Relaxed crystal structures

In (I4/mmm), relaxed in r2SCAN:
{"group": "I4/mmm", "cell": {"a": 3.198, "c": 5.156}, "sites": [["In", "2a", 0, 0, 0]]}

ZrIn26 (I4/mmm), relaxed in PBEsol:
{"group": "I4/mmm", "cell": {"a": 9.621, "c": 14.545}, "sites": [["Zr", "2a", 0, 0, 0], ["In", "8i", 0.3356, 0, 0], ["In", "8h", 0.3367, 0.3367, 0], ["In", "4e", 0, 0, 0.327], ["In", "16n", 0, 0.3304, 0.3303], ["In", "16m", 0.1662, 0.1662, 0.1592]]}

RbIn31 (I4/mmm), relaxed in r2SCAN:
{"group": "I4/mmm", "cell": {"a": 12.922, "c": 10.416}, "sites": [["Rb", "2a", 0, 0, 0], ["In", "2b", 0, 0, 0.5], ["In", "4c", 0, 0.5, 0], ["In", "8i", 0.2697, 0, 0], ["In", "8j", 0.2454, 0.5, 0], ["In", "8h", 0.2413, 0.2413, 0], ["In", "16m", 0.1287, 0.1287, 0.2693], ["In", "16k", 0.1246, 0.6246, 0.25]]}

RbIn31 (I4/mmm), relaxed in PBEsol:
{"group": "I4/mmm", "cell": {"a": 12.841, "c": 10.176}, "sites": [["Rb", "2a", 0, 0, 0], ["In", "2b", 0, 0, 0.5], ["In", "4c", 0, 0.5, 0], ["In", "8i", 0.266, 0, 0], ["In", "8j", 0.2464, 0.5, 0], ["In", "8h", 0.2442, 0.2442, 0], ["In", "16m", 0.1282, 0.1282, 0.264], ["In", "16k", 0.1245, 0.6245, 0.25]]}
